Relaxed structures: P-4m2 HgCdTe2(100) [zincblende (110)] on I4/m Ba2CaWO6(112)

3 cells of HgCdTe2(100) on 2 of Ba2CaWO6(112), with [011] along [1-10]; the film is strained by +5.0% and +4.4% in the plane and −3.8% along its normal. The learned potential PET-MAD placed the film on the substrate, for up to three pairs of terminations. DFT then relaxed up to 6 Å on each side of the interface, with the rest of the substrate held and the rest of the film rigid, and the same atoms of each slab alone.

The strained slab of P-4m2 HgCdTe2(100) [zincblende (110)] alone (15 Cd, 15 Hg and 30 Te atoms), relaxed in r2SCAN+rVV10:
60
Lattice="0 8.3789 0 -11.8516 0 0 0 0 33.6" pbc="T T F"
Te -9.68 1.484 6.697
Te -1.777 4.277 6.694
Te -5.728 7.068 6.698
Cd -0.52 1.862 7.445
Cd -4.469 4.656 7.445
Cd -8.42 7.45 7.446
Hg -4.746 0.06 8.96
Hg -8.696 2.852 8.96
Hg -0.795 5.645 8.96
Te -5.789 2.784 9.065
Te -9.74 5.577 9.066
Te -1.839 8.369 9.066
Te -9.731 1.422 11.269
Cd -0.785 1.503 11.268
Te -1.83 4.215 11.269
Cd -4.735 4.295 11.268
Te -5.78 7.008 11.269
Cd -8.686 7.089 11.268
Te -1.809 0.024 13.486
Hg -4.711 0.105 13.488
Te -5.759 2.817 13.486
Hg -8.662 2.898 13.488
Te -9.71 5.61 13.486
Hg -0.761 5.691 13.488
Te -9.731 1.422 15.705
Cd -0.785 1.503 15.704
Te -1.83 4.215 15.705
Cd -4.735 4.295 15.704
Te -5.78 7.008 15.705
Cd -8.686 7.089 15.704
Te -1.809 0.024 17.922
Hg -4.711 0.105 17.923
Te -5.759 2.817 17.922
Hg -8.662 2.898 17.923
Te -9.71 5.61 17.922
Hg -0.761 5.691 17.923
Te -9.731 1.422 20.14
Cd -0.785 1.503 20.139
Te -1.83 4.215 20.14
Cd -4.735 4.295 20.139
Te -5.78 7.008 20.14
Cd -8.686 7.089 20.139
Te -1.809 0.024 22.357
Hg -4.711 0.105 22.359
Te -5.759 2.817 22.357
Hg -8.662 2.898 22.359
Te -9.71 5.61 22.357
Hg -0.761 5.691 22.359
Te -9.742 1.376 24.579
Cd -0.788 1.47 24.626
Te -1.841 4.168 24.579
Cd -4.739 4.263 24.626
Te -5.792 6.962 24.579
Cd -8.689 7.056 24.626
Hg -4.447 0.468 26.186
Hg -8.397 3.261 26.186
Hg -0.496 6.054 26.186
Te -1.764 0.077 26.906
Te -5.714 2.87 26.906
Te -9.665 5.663 26.906

The interface (28 Ba, 14 Ca, 15 Cd, 15 Hg, 84 O, 30 Te and 14 W atoms), relaxed in r2SCAN+rVV10:
200
Lattice="0 8.3789 0 -11.8516 0 0 0 0 56" pbc="T T F"
O -10.387 4.168 7.063
O -7.382 4.214 7.062
O -4.461 4.168 7.063
O -1.456 4.214 7.062
W -11.848 4.184 8.125
W -5.923 4.184 8.125
O -5.957 2.238 8.315
O -0.032 2.238 8.315
O -11.81 6.133 8.33
O -5.884 6.133 8.33
Ba -8.879 2.39 8.411
Ba -2.953 2.39 8.411
Ba -8.89 5.981 8.409
Ba -2.965 5.981 8.409
Ca -11.846 8.377 8.394
Ca -5.921 8.377 8.394
O -10.49 4.155 9.7
O -7.274 4.201 9.698
O -4.564 4.155 9.7
O -1.348 4.201 9.698
O -10.209 0.049 9.803
O -4.283 0.049 9.803
O -7.562 8.356 9.803
O -1.636 8.356 9.803
Ba -11.844 2.188 11.182
Ba -5.918 2.188 11.182
Ba -11.845 6.189 11.185
Ba -5.919 6.189 11.185
O -8.932 6.461 11.2
O -3.006 6.461 11.2
W -8.883 8.374 11.234
W -2.958 8.374 11.234
O -8.842 1.911 11.253
O -2.917 1.911 11.253
Ca -8.883 4.187 11.274
Ca -2.957 4.187 11.274
O -10.242 0 12.579
O -4.316 0 12.579
O -7.526 8.325 12.579
O -1.6 8.325 12.579
O -10.489 4.189 12.826
O -7.279 4.244 12.826
O -4.563 4.189 12.826
O -1.353 4.244 12.826
O -5.96 2.269 14.146
O -0.034 2.269 14.146
Ca -11.847 0 14.184
Ca -5.922 0 14.184
Ba -8.884 2.095 14.184
Ba -2.959 2.095 14.184
W -11.847 4.189 14.184
W -5.922 4.189 14.184
O -11.809 6.11 14.222
O -5.883 6.11 14.222
Ba -8.884 6.284 14.184
Ba -2.959 6.284 14.184
O -10.49 4.135 15.542
O -4.564 4.135 15.542
O -7.28 4.189 15.542
O -1.355 4.189 15.542
O -7.527 0 15.789
O -1.601 0 15.789
O -10.243 0.054 15.789
O -4.317 0.054 15.789
W -8.886 0 17.147
W -2.96 0 17.147
Ba -11.848 2.095 17.147
Ba -5.923 2.095 17.147
Ca -8.886 4.189 17.147
Ca -2.96 4.189 17.147
Ba -11.848 6.284 17.147
Ba -5.923 6.284 17.147
O -8.924 6.458 17.109
O -2.998 6.458 17.109
O -8.847 1.921 17.185
O -2.921 1.921 17.185
O -10.244 0 18.505
O -4.319 0 18.505
O -7.528 8.325 18.505
O -1.602 8.325 18.505
O -10.491 4.189 18.752
O -7.282 4.244 18.752
O -4.565 4.189 18.752
O -1.356 4.244 18.752
Ca -11.85 0 20.11
Ca -5.924 0 20.11
Ba -8.887 2.095 20.11
Ba -2.961 2.095 20.11
O -5.962 2.269 20.072
O -0.036 2.269 20.072
W -11.85 4.189 20.11
W -5.924 4.189 20.11
O -11.811 6.11 20.148
O -5.886 6.11 20.148
Ba -8.887 6.284 20.11
Ba -2.961 6.284 20.11
O -10.492 4.135 21.468
O -4.566 4.135 21.468
O -7.283 4.189 21.468
O -1.357 4.189 21.468
O -7.529 0 21.714
O -1.603 0 21.714
O -10.245 0.054 21.715
O -4.32 0.054 21.715
Ba -5.91 2.102 23.037
Ca -8.901 4.22 22.996
Ca -2.958 4.205 23.032
O -8.934 6.478 23.045
O -3.029 6.474 23.03
W -8.897 0.011 23.067
W -2.951 0.004 23.093
O -8.834 1.942 23.051
O -2.908 1.922 23.108
Ba -0.009 2.141 23.071
Ba -5.908 6.324 23.064
Ba -0.008 6.262 23.112
O -7.508 8.358 24.417
O -4.301 0.036 24.502
O -10.228 0.057 24.459
O -7.196 4.298 24.506
O -1.609 8.286 24.492
O -10.483 4.227 24.631
O -1.352 4.317 24.594
O -4.434 4.25 24.734
Ba -8.875 2.347 25.741
O -5.917 2.32 25.83
O -0.135 2.287 25.756
Ba -2.959 2.298 25.885
Ba -8.95 6.087 25.935
Ba -2.979 6.13 25.917
W -6.002 4.235 25.98
O -11.717 6.116 26.009
O -5.819 6.161 25.969
Ca -11.779 0.04 26.094
Ca -6.042 0.052 26.057
W -0.018 4.195 26.069
O -7.351 4.261 27.175
O -1.508 4.277 27.208
O -10.55 3.87 27.342
O -4.545 4.139 27.381
Te -8.604 0.176 28.162
Te -1.209 1.154 28.903
Cd -10.397 2.313 29.031
Cd -1.888 3.894 29.365
Te -4.777 4.364 29.358
Cd -7.009 6.495 29.647
Hg -9.413 5.791 30.624
Te -4.993 8.211 30.952
Hg -6.188 2.385 31.167
Te -0.671 5.545 31.207
Hg -2.011 8.052 31.25
Te -8.959 2.907 31.332
Cd -10.01 1.291 33.313
Te -1.063 1.372 33.314
Cd -2.109 4.084 33.313
Te -5.014 4.165 33.314
Cd -6.059 6.877 33.313
Te -8.965 6.958 33.314
Hg -6.083 2.689 35.532
Te -8.986 2.77 35.531
Hg -10.034 5.482 35.532
Te -1.085 5.563 35.531
Hg -2.133 8.275 35.532
Te -5.035 8.356 35.531
Cd -10.01 1.291 37.748
Te -1.063 1.372 37.749
Cd -2.109 4.084 37.748
Te -5.014 4.165 37.749
Cd -6.059 6.877 37.748
Te -8.965 6.958 37.749
Hg -6.083 2.689 39.968
Te -8.986 2.77 39.966
Hg -10.034 5.482 39.968
Te -1.085 5.563 39.966
Hg -2.133 8.275 39.968
Te -5.035 8.356 39.966
Cd -10.01 1.291 42.183
Te -1.063 1.372 42.184
Cd -2.109 4.084 42.183
Te -5.014 4.165 42.184
Cd -6.059 6.877 42.183
Te -8.965 6.958 42.184
Hg -6.083 2.689 44.403
Te -8.986 2.77 44.401
Hg -10.034 5.482 44.403
Te -1.085 5.563 44.401
Hg -2.133 8.275 44.403
Te -5.035 8.356 44.401
Te -1.052 1.418 46.624
Te -5.003 4.211 46.624
Te -8.953 7.004 46.624
Cd -10.006 1.324 46.67
Cd -2.105 4.117 46.67
Cd -6.056 6.91 46.67
Hg -6.348 2.326 48.231
Hg -10.298 5.119 48.231
Hg -2.397 7.912 48.231
Te -9.031 2.716 48.951
Te -1.129 5.509 48.951
Te -5.08 8.302 48.951

The interface (28 Ba, 14 Ca, 15 Cd, 15 Hg, 84 O, 30 Te and 14 W atoms), relaxed in r2SCAN+rVV10:
200
Lattice="0 8.3789 0 -11.8516 0 0 0 0 56" pbc="T T F"
O -10.387 4.168 7.044
O -7.382 4.214 7.043
O -4.461 4.168 7.044
O -1.456 4.214 7.043
W -11.848 4.184 8.106
W -5.923 4.184 8.106
O -5.957 2.238 8.296
O -0.032 2.238 8.296
O -11.81 6.133 8.311
O -5.884 6.133 8.311
Ba -8.879 2.39 8.392
Ba -2.953 2.39 8.392
Ba -8.89 5.981 8.39
Ba -2.965 5.981 8.39
Ca -11.846 8.377 8.375
Ca -5.921 8.377 8.375
O -10.49 4.155 9.681
O -7.274 4.201 9.679
O -4.564 4.155 9.681
O -1.348 4.201 9.679
O -10.209 0.049 9.784
O -4.283 0.049 9.784
O -7.562 8.356 9.784
O -1.636 8.356 9.784
O -8.842 1.911 11.234
O -2.917 1.911 11.234
Ba -11.844 2.188 11.163
Ba -5.918 2.188 11.163
Ba -11.845 6.189 11.166
Ba -5.919 6.189 11.166
O -8.932 6.461 11.181
O -3.006 6.461 11.181
W -8.883 8.374 11.215
W -2.958 8.374 11.215
Ca -8.883 4.187 11.254
Ca -2.957 4.187 11.254
O -10.242 0 12.56
O -4.316 0 12.56
O -7.526 8.325 12.56
O -1.6 8.325 12.56
O -10.489 4.189 12.807
O -7.279 4.244 12.807
O -4.563 4.189 12.807
O -1.353 4.244 12.807
O -5.96 2.269 14.127
O -0.034 2.269 14.127
Ca -11.847 0 14.165
Ca -5.922 0 14.165
Ba -8.884 2.095 14.165
Ba -2.959 2.095 14.165
W -11.847 4.189 14.165
W -5.922 4.189 14.165
O -11.809 6.11 14.203
O -5.883 6.11 14.203
Ba -8.884 6.284 14.165
Ba -2.959 6.284 14.165
O -10.49 4.135 15.523
O -4.564 4.135 15.523
O -7.28 4.189 15.523
O -1.355 4.189 15.523
O -7.527 0 15.77
O -1.601 0 15.77
O -10.243 0.054 15.77
O -4.317 0.054 15.77
W -8.886 0 17.128
W -2.96 0 17.128
Ba -11.848 2.095 17.128
Ba -5.923 2.095 17.128
Ca -8.886 4.189 17.128
Ca -2.96 4.189 17.128
Ba -11.848 6.284 17.128
Ba -5.923 6.284 17.128
O -8.924 6.458 17.09
O -2.998 6.458 17.09
O -8.847 1.921 17.166
O -2.921 1.921 17.166
O -10.244 0 18.486
O -4.319 0 18.486
O -7.528 8.325 18.486
O -1.602 8.325 18.486
O -10.491 4.189 18.732
O -7.282 4.244 18.733
O -4.565 4.189 18.732
O -1.356 4.244 18.733
Ca -11.85 0 20.091
Ca -5.924 0 20.091
Ba -8.887 2.095 20.091
Ba -2.961 2.095 20.091
O -5.962 2.269 20.053
O -0.036 2.269 20.053
W -11.85 4.189 20.091
W -5.924 4.189 20.091
O -11.811 6.11 20.129
O -5.886 6.11 20.129
Ba -8.887 6.284 20.091
Ba -2.961 6.284 20.091
O -10.492 4.135 21.449
O -4.566 4.135 21.449
O -7.283 4.189 21.449
O -1.357 4.189 21.449
O -7.529 0 21.695
O -1.603 0 21.695
O -10.245 0.054 21.695
O -4.32 0.054 21.695
Ba -5.938 2.084 23.034
Ca -8.897 4.186 23.007
Ca -2.949 4.196 22.982
Ba -5.935 6.29 23.035
O -8.91 6.463 23.004
O -3.003 6.47 23.031
W -8.894 0.003 23.058
W -2.949 0.006 23.056
O -8.868 1.914 23.083
O -2.946 1.925 23.072
Ba -11.845 2.161 23.073
Ba -0.001 6.238 23.087
O -7.501 8.338 24.413
O -4.305 0.011 24.453
O -10.564 4.236 24.503
O -4.626 4.172 24.497
O -10.205 8.351 24.496
O -1.611 8.374 24.458
O -1.418 4.23 24.602
O -7.385 4.195 24.687
O -11.833 2.279 25.8
Ba -8.892 6.1 25.804
Ba -8.906 2.293 25.873
O -5.985 2.262 25.869
Ba -2.903 2.265 25.857
O -5.934 6.089 25.892
Ba -2.905 6.065 25.919
O -0.088 6.14 25.917
W -5.818 4.171 25.95
Ca -5.894 8.363 26.005
Ca -0.024 0.023 26.055
W -0.012 4.208 26.054
O -10.356 4.287 27.118
O -4.495 4.151 27.17
O -1.377 4.05 27.27
O -7.333 4.184 27.349
Hg -7.95 8.3 28.337
Te -3.002 8.288 28.569
Te -10.858 1.658 29.033
Te -7.238 5.009 29.129
Hg -1.67 2.352 29.377
Hg -9.904 4.224 29.512
Cd -2.201 6.639 30.761
Te -11.143 6.266 31.039
Te -7.013 0.698 31.072
Cd -5.981 3.33 31.096
Te -3.133 3.851 31.133
Cd -9.841 0.452 31.36
Hg -2.053 2.101 33.267
Te -11.002 2.182 33.266
Hg -9.954 4.894 33.267
Te -7.052 4.975 33.266
Hg -6.004 7.687 33.267
Te -3.101 7.768 33.266
Cd -9.978 0.703 35.483
Te -7.073 0.784 35.484
Cd -6.028 3.496 35.483
Te -3.122 3.577 35.484
Cd -2.077 6.289 35.483
Te -11.023 6.37 35.484
Hg -2.053 2.101 37.703
Te -11.002 2.182 37.701
Hg -9.954 4.894 37.703
Te -7.052 4.975 37.701
Hg -6.004 7.687 37.703
Te -3.101 7.768 37.701
Cd -9.978 0.703 39.919
Te -7.073 0.784 39.92
Cd -6.028 3.496 39.919
Te -3.122 3.577 39.92
Cd -2.077 6.289 39.919
Te -11.023 6.37 39.92
Hg -2.053 2.101 42.138
Te -11.002 2.182 42.136
Hg -9.954 4.894 42.138
Te -7.052 4.975 42.136
Hg -6.004 7.687 42.138
Te -3.101 7.768 42.136
Cd -9.978 0.703 44.354
Te -7.073 0.784 44.355
Cd -6.028 3.496 44.354
Te -3.122 3.577 44.355
Cd -2.077 6.289 44.354
Te -11.023 6.37 44.355
Te -11.045 2.211 46.555
Te -7.095 5.004 46.555
Te -3.144 7.797 46.555
Hg -2.106 2.14 46.665
Hg -10.007 4.933 46.665
Hg -6.057 7.726 46.665
Cd -9.721 0.34 48.178
Cd -5.771 3.132 48.178
Cd -1.82 5.925 48.178
Te -7.027 0.718 48.93
Te -3.076 3.511 48.93
Te -10.977 6.303 48.93

The strained slab of P-4m2 HgCdTe2(100) [zincblende (110)] alone (15 Cd, 15 Hg and 30 Te atoms), relaxed in r2SCAN+rVV10:
60
Lattice="0 8.3789 0 -11.8516 0 0 0 0 33.6" pbc="T T F"
Te -10.962 2.137 6.705
Te -7.011 4.931 6.705
Te -3.061 7.724 6.705
Hg -1.784 1.732 7.45
Hg -9.684 4.524 7.45
Hg -5.734 7.317 7.451
Cd -9.992 0.743 8.969
Te -7.095 0.84 9.034
Cd -6.041 3.536 8.969
Te -3.145 3.634 9.034
Cd -2.091 6.329 8.969
Te -11.046 6.426 9.034
Hg -2.071 2.105 11.24
Te -11.021 2.186 11.238
Hg -9.973 4.897 11.24
Te -7.07 4.978 11.238
Hg -6.022 7.691 11.24
Te -3.12 7.771 11.238
Cd -9.996 0.707 13.456
Te -7.091 0.787 13.457
Cd -6.046 3.5 13.456
Te -3.141 3.58 13.457
Cd -2.095 6.293 13.456
Te -11.042 6.373 13.457
Hg -2.071 2.105 15.675
Te -11.021 2.186 15.674
Hg -9.973 4.897 15.675
Te -7.07 4.978 15.674
Hg -6.022 7.691 15.675
Te -3.12 7.771 15.674
Cd -9.996 0.707 17.891
Te -7.091 0.787 17.892
Cd -6.046 3.5 17.891
Te -3.141 3.58 17.892
Cd -2.095 6.293 17.891
Te -11.042 6.373 17.892
Hg -2.071 2.105 20.11
Te -11.021 2.186 20.109
Hg -9.973 4.897 20.11
Te -7.07 4.978 20.109
Hg -6.022 7.691 20.11
Te -3.12 7.771 20.109
Cd -9.996 0.707 22.326
Te -7.091 0.787 22.327
Cd -6.046 3.5 22.326
Te -3.141 3.58 22.327
Cd -2.095 6.293 22.326
Te -11.042 6.373 22.327
Te -11.063 2.215 24.528
Te -7.113 5.007 24.528
Te -3.162 7.8 24.528
Hg -2.124 2.143 24.637
Hg -10.026 4.936 24.637
Hg -6.075 7.729 24.637
Cd -9.739 0.343 26.151
Cd -5.789 3.136 26.151
Cd -1.838 5.929 26.151
Te -7.045 0.721 26.902
Te -3.095 3.514 26.902
Te -10.996 6.307 26.902
